Relaxed structures: Fm-3m HfN(100) on Fm-3m ThN(111)

6 cells of HfN(100) on 5 of ThN(111), with [01-1] along [1-21]; the film is strained by −1.0% and −4.7% in the plane and +1.0% along its normal. The learned potential PET-MAD placed the film on the substrate, for up to three pairs of terminations. DFT then relaxed up to 6 Å on each side of the interface, with the rest of the substrate held and the rest of the film rigid, and the same atoms of each slab alone.

The interface (36 Hf, 56 N and 20 Th atoms), relaxed in r2SCAN+rVV10:
112
Lattice="0 6.3202 0 -9.1225 -3.1601 0 0 0 38.4" pbc="T T F"
Th -9.114 -1.054 7.386
Th -5.465 -1.054 7.386
Th -7.29 2.107 7.386
Th -3.64 2.107 7.386
Th -1.816 5.267 7.386
N -7.293 -2.109 8.746
N -9.118 1.051 8.746
N -5.469 1.051 8.746
N -1.82 1.051 8.746
N -3.644 4.212 8.746
Th -7.297 -0.003 10.233
Th -3.648 -0.003 10.233
Th -9.121 3.157 10.233
Th -5.473 3.157 10.233
Th -1.823 3.157 10.233
N -9.12 -1.055 11.722
N -5.471 -1.055 11.722
N -7.296 2.105 11.722
N -3.647 2.105 11.722
N -1.822 5.265 11.722
Th -7.298 -2.103 13.186
Th -9.119 1.056 13.185
Th -5.476 1.053 13.168
Th -1.82 1.052 13.169
Th -3.648 4.224 13.166
N -3.65 -0.025 14.714
N -5.525 3.186 14.748
N -1.776 3.185 14.746
N -9.11 -3.156 14.784
N -7.316 0.004 14.786
Th -3.651 2.136 16.069
Th -5.452 -1.018 16.21
Th -7.29 2.108 16.213
Th -0.013 2.107 16.215
Th -1.85 5.302 16.21
N -7.181 -2.135 17.339
N -3.652 4.17 17.324
N -0.123 4.184 17.339
N -5.417 1.082 17.509
N -1.894 1.081 17.511
Hf -3.645 0.949 19.134
Hf -6.758 -2.216 19.361
Hf -6.569 0.949 19.436
Hf -0.725 0.949 19.438
Hf -3.647 4.095 19.37
Hf -0.535 4.103 19.362
N -5.154 -0.674 19.677
N -2.139 -0.675 19.679
N -8.215 -0.636 19.674
N -8.199 2.523 19.672
N -5.145 2.567 19.743
N -2.147 2.567 19.743
N -6.687 -2.214 21.801
N -6.68 0.942 21.762
N -3.646 0.94 21.795
N -0.612 0.941 21.759
N -0.605 4.107 21.802
Hf -8.215 -0.639 21.901
Hf -5.161 -0.64 21.899
Hf -2.132 -0.64 21.896
Hf -8.2 2.521 21.9
Hf -5.154 2.527 21.902
Hf -2.137 2.528 21.905
N -3.646 4.109 21.852
Hf -6.691 -2.213 24.139
Hf -6.685 0.947 24.12
Hf -0.607 0.946 24.118
Hf -0.601 4.106 24.139
N -8.205 -0.633 24.216
N -5.165 -0.635 24.206
N -2.127 -0.634 24.205
Hf -3.646 0.946 24.155
N -8.209 2.527 24.214
N -5.166 2.527 24.216
N -2.125 2.528 24.218
Hf -3.646 4.107 24.156
N -6.686 -2.213 26.452
Hf -8.207 -0.633 26.452
Hf -5.166 -0.633 26.452
Hf -2.125 -0.633 26.452
N -6.686 0.947 26.452
N -3.646 0.947 26.452
N -0.605 0.947 26.452
Hf -8.207 2.527 26.452
Hf -5.166 2.527 26.452
Hf -2.125 2.527 26.452
N -3.646 4.107 26.452
N -0.605 4.107 26.452
Hf -6.685 -2.215 28.725
N -8.204 -0.634 28.733
N -5.163 -0.634 28.733
N -2.122 -0.634 28.733
Hf -6.685 0.945 28.725
Hf -3.644 0.945 28.725
Hf -0.603 0.945 28.725
N -8.204 2.526 28.733
N -5.163 2.526 28.733
N -2.122 2.526 28.733
Hf -3.644 4.105 28.725
Hf -0.603 4.105 28.725
Hf -8.202 -0.634 30.903
Hf -5.161 -0.634 30.903
Hf -2.12 -0.634 30.903
Hf -8.202 2.526 30.903
Hf -5.161 2.526 30.903
Hf -2.12 2.526 30.903
N -6.681 -2.214 31.135
N -6.681 0.946 31.135
N -3.64 0.946 31.135
N -0.599 0.946 31.135
N -3.64 4.106 31.135
N -0.599 4.106 31.135

The strained slab of Fm-3m HfN(100) alone (36 Hf and 36 N atoms), relaxed in r2SCAN+rVV10:
72
Lattice="0 6.3202 0 -9.1225 -3.1601 0 0 0 25.6" pbc="T T F"
N -8.204 -0.612 7.004
N -5.163 -0.612 7.004
N -2.122 -0.612 7.004
N -8.204 2.548 7.004
N -5.163 2.548 7.004
N -2.122 2.548 7.004
Hf -6.684 -2.192 7.198
Hf -6.684 0.968 7.198
Hf -3.643 0.968 7.198
Hf -0.602 0.968 7.198
Hf -3.643 4.128 7.198
Hf -0.602 4.128 7.198
N -6.684 -2.192 9.292
N -6.684 0.968 9.292
N -3.643 0.968 9.292
N -0.602 0.968 9.292
N -3.643 4.129 9.292
N -0.602 4.129 9.292
Hf -8.204 -0.612 9.445
Hf -5.163 -0.612 9.445
Hf -2.122 -0.612 9.445
Hf -8.204 2.549 9.445
Hf -5.163 2.548 9.445
Hf -2.122 2.548 9.445
Hf -6.684 -2.192 11.569
Hf -6.684 0.968 11.569
Hf -3.643 0.968 11.569
Hf -0.602 0.968 11.569
Hf -3.643 4.128 11.569
Hf -0.602 4.129 11.569
N -8.204 -0.612 11.738
N -5.163 -0.612 11.738
N -2.122 -0.612 11.738
N -8.204 2.549 11.738
N -5.163 2.548 11.739
N -2.122 2.548 11.739
N -6.683 -2.192 13.934
Hf -8.204 -0.612 13.934
Hf -5.163 -0.612 13.934
Hf -2.122 -0.612 13.934
N -6.683 0.969 13.934
N -3.643 0.969 13.934
N -0.602 0.969 13.934
Hf -8.204 2.549 13.934
Hf -5.163 2.549 13.934
Hf -2.122 2.549 13.934
N -3.643 4.129 13.934
N -0.602 4.129 13.934
Hf -6.682 -2.193 16.208
N -8.201 -0.613 16.216
N -5.16 -0.612 16.216
N -2.119 -0.613 16.216
Hf -6.682 0.967 16.208
Hf -3.641 0.967 16.208
Hf -0.6 0.967 16.208
N -8.201 2.548 16.216
N -5.16 2.548 16.216
N -2.119 2.548 16.216
Hf -3.641 4.127 16.208
Hf -0.6 4.127 16.208
Hf -8.199 -0.612 18.386
Hf -5.158 -0.612 18.386
Hf -2.117 -0.612 18.386
Hf -8.199 2.548 18.386
Hf -5.158 2.548 18.386
Hf -2.117 2.548 18.386
N -6.678 -2.192 18.618
N -6.678 0.968 18.618
N -3.637 0.968 18.618
N -0.596 0.968 18.618
N -3.637 4.128 18.618
N -0.596 4.128 18.618

The interface (36 Hf, 56 N and 20 Th atoms), relaxed in r2SCAN+rVV10:
112
Lattice="0 6.3202 0 -9.1225 -3.1601 0 0 0 38.4" pbc="T T F"
N -7.303 -2.106 7.176
N -5.479 1.055 7.176
N -1.83 1.055 7.176
N -3.655 4.215 7.176
N -0.005 4.215 7.176
Th -7.301 0.002 7.941
Th -3.652 0.002 7.941
Th -0.003 0.002 7.941
Th -5.476 3.162 7.941
Th -1.827 3.162 7.941
N -5.474 -1.052 9.809
N -7.298 2.108 9.809
N -3.65 2.108 9.809
N -0.001 2.108 9.809
N -1.825 5.268 9.809
Th -7.3 -2.106 11.058
Th -5.476 1.054 11.058
Th -1.827 1.054 11.058
Th -3.651 4.214 11.058
Th -0.002 4.214 11.058
N -9.121 -3.156 12.504
N -7.28 0.009 12.509
N -3.643 -0.001 12.508
N -5.486 3.159 12.505
N -1.842 3.168 12.503
Th -5.465 -1.064 14.072
Th -7.311 2.11 14.068
Th -3.659 2.104 14.074
Th -0.006 2.124 14.072
Th -1.813 5.267 14.063
N -7.339 -2.036 15.521
N -5.435 1.018 15.528
N -1.789 1.104 15.518
N -3.697 4.2 15.527
N -0.004 4.16 15.581
Th -9.119 -3.151 16.999
Th -3.494 0.024 17.01
Th -7.183 0.074 16.987
Th -5.621 3.179 17.001
Th -1.952 3.241 16.985
Hf -4.543 -1.549 19.85
N -9.109 -3.122 19.926
Hf -7.585 -1.562 19.874
N -9.108 0.031 19.93
N -3.056 0.038 19.942
Hf -7.59 1.632 19.885
Hf -4.553 1.613 19.854
Hf -1.51 1.6 19.872
N -6.039 3.198 19.946
Hf -1.504 4.793 19.884
N -6.101 0.038 19.972
N -2.992 3.196 19.973
N -7.587 -1.548 22.127
N -4.546 -1.547 22.125
N -7.588 1.618 22.135
N -4.548 1.615 22.126
N -1.507 1.612 22.128
N -1.506 4.777 22.135
Hf -9.109 -3.123 22.244
Hf -9.108 0.031 22.248
Hf -6.074 0.031 22.236
Hf -3.036 0.035 22.237
Hf -6.058 3.195 22.239
Hf -3.019 3.193 22.235
N -9.107 -3.128 24.538
Hf -7.587 -1.546 24.462
Hf -4.548 -1.544 24.467
N -9.108 0.036 24.547
N -6.064 0.035 24.545
N -3.023 0.033 24.538
Hf -7.587 1.614 24.468
Hf -4.545 1.613 24.468
Hf -1.506 1.613 24.463
N -6.069 3.193 24.538
N -3.03 3.196 24.544
Hf -1.506 4.777 24.467
Hf -9.108 -3.125 26.778
N -7.587 -1.545 26.778
N -4.547 -1.545 26.778
Hf -9.108 0.035 26.778
Hf -6.067 0.035 26.778
Hf -3.026 0.035 26.778
N -7.587 1.615 26.778
N -4.547 1.615 26.778
N -1.506 1.615 26.778
Hf -6.067 3.195 26.778
Hf -3.026 3.195 26.778
N -1.506 4.775 26.778
N -9.105 -3.126 29.06
Hf -7.586 -1.547 29.051
Hf -4.545 -1.547 29.051
N -9.105 0.034 29.06
N -6.064 0.034 29.06
N -3.023 0.034 29.06
Hf -7.586 1.613 29.051
Hf -4.545 1.614 29.051
Hf -1.504 1.613 29.051
N -6.064 3.194 29.06
N -3.023 3.194 29.06
Hf -1.504 4.774 29.051
Hf -9.103 -3.126 31.23
Hf -9.103 0.034 31.23
Hf -6.062 0.034 31.23
Hf -3.021 0.034 31.23
Hf -6.062 3.195 31.23
Hf -3.021 3.195 31.23
N -7.582 -1.546 31.462
N -4.541 -1.546 31.462
N -7.582 1.614 31.462
N -4.541 1.614 31.462
N -1.5 1.614 31.462
N -1.5 4.774 31.462
